Relaxed surfaces of NbOFBr2 (Imm2)

Miller indices refer to the conventional cell with roughly a = 4.1 Å, b = 14.8 Å, c = 3.9 Å. A slab's termination, or an adsorbate's site, needn't be the most stable one. Unless it was free, the lattice is the bulk crystal's, which may come from another functional.

A (010) slab (4 Br, 2 F, 2 Nb and 2 O atoms), relaxed in r2SCAN+rVV10:
10
Lattice="3.9335 0 0 0 4.0514 0 0 0 27.2523" pbc="T T F"
Br 0.325 0 7.38
Nb 0.028 0 9.837
O 2.196 0 9.839
F 0.202 2.026 9.838
Br 0.325 0 12.294
Br 2.292 2.026 14.959
F 2.169 0 17.415
O 0.229 2.026 17.414
Nb 1.995 2.026 17.416
Br 2.291 2.026 19.872

A (130) slab (20 Br, 10 F, 10 Nb and 10 O atoms), relaxed in r2SCAN+rVV10 with the first 24 atoms held:
50
Lattice="7.867 0 0 1.9667 9.6994 0 0 0 30.5679" pbc="T T F"
O 2.195 7.615 12.126
Nb 3.962 7.615 12.126
O 6.129 7.615 12.126
Nb 7.895 7.615 12.126
Br 2.294 2.369 13.745
Br 6.227 2.369 13.745
Br 4.26 5.701 13.665
Br 8.194 5.701 13.665
F 4.132 8.884 13.705
F 8.066 8.884 13.705
O 0.229 0.454 15.284
Nb 1.995 0.454 15.284
O 4.162 0.454 15.284
Nb 5.928 0.454 15.284
Br 4.26 8.239 16.823
Br 8.194 8.239 16.823
F 2.166 1.723 16.863
F 6.099 1.723 16.863
Br 2.294 4.907 16.903
Br 6.227 4.907 16.903
Nb 1.995 2.992 18.442
O 4.162 2.992 18.442
Nb 5.928 2.992 18.442
O 8.095 2.992 18.442
Br 4.234 3.719 6.973
F 7.962 4.166 7.328
Br 8.304 7.353 7.614
Nb 7.811 5.246 8.811
O 6.008 5.393 8.928
O 2.295 5.22 8.997
Nb 3.999 4.811 9.127
Br 8.082 3.394 10.446
F 4.172 6.365 10.536
F 8.081 6.446 10.54
Br 4.231 9.554 10.598
Br 4.092 3.033 10.695
Br 8.195 9.634 10.699
Br 2.265 0.985 19.887
Br 6.223 1.038 19.948
Br 6.077 7.57 19.861
F 2.184 4.169 20.023
F 6.138 4.234 20.038
Br 2.184 7.223 20.107
Nb 5.969 5.799 21.435
O 7.98 5.224 21.63
O 4.261 5.401 21.558
Nb 1.916 5.375 21.747
Br 2.411 3.274 22.956
F 2.063 6.462 23.226
Br 6.201 6.889 23.59

A (110) slab (16 Br, 8 F, 8 Nb and 8 O atoms), relaxed in r2SCAN+rVV10 with the first 18 atoms held:
40
Lattice="7.867 0 0 1.9667 7.8263 0 0 0 30.4332" pbc="T T F"
Br 4.26 4.47 12.624
Br 8.194 4.47 12.624
O 2.195 2.097 13.26
Nb 3.962 2.097 13.26
O 6.129 2.097 13.26
Nb 7.895 2.097 13.26
Br 2.294 7.551 13.896
Br 6.227 7.551 13.896
F 4.132 2.622 15.217
F 8.066 2.622 15.217
Br 4.26 5.519 16.537
Br 8.194 5.519 16.537
O 2.195 3.146 17.173
Nb 3.962 3.146 17.173
O 6.129 3.146 17.173
Nb 7.895 3.146 17.173
Br 0.327 0.773 17.809
Br 4.26 0.773 17.809
Br 4.139 1.136 7.049
F 7.944 0.511 7.555
Br 8.332 3.406 8.845
Nb 7.826 1.017 9.325
Nb 3.967 0.692 9.424
O 2.226 0.947 9.544
O 6.031 1.123 9.523
Br 6.112 6.168 9.753
Br 2.197 6.537 10.193
F 4.149 1.582 11.271
F 8.073 1.59 11.348
F 4.143 3.651 19.084
F 8.066 3.688 19.17
Br 4.269 6.495 20.333
O 2.106 4.113 20.893
O 6.133 4.089 20.937
Nb 3.899 4.17 21.121
Nb 7.888 4.102 21.151
Br 4.233 1.736 21.542
Br 8.051 6.269 22.189
Br 8.065 2.337 22.77
F 4.009 4.619 22.909
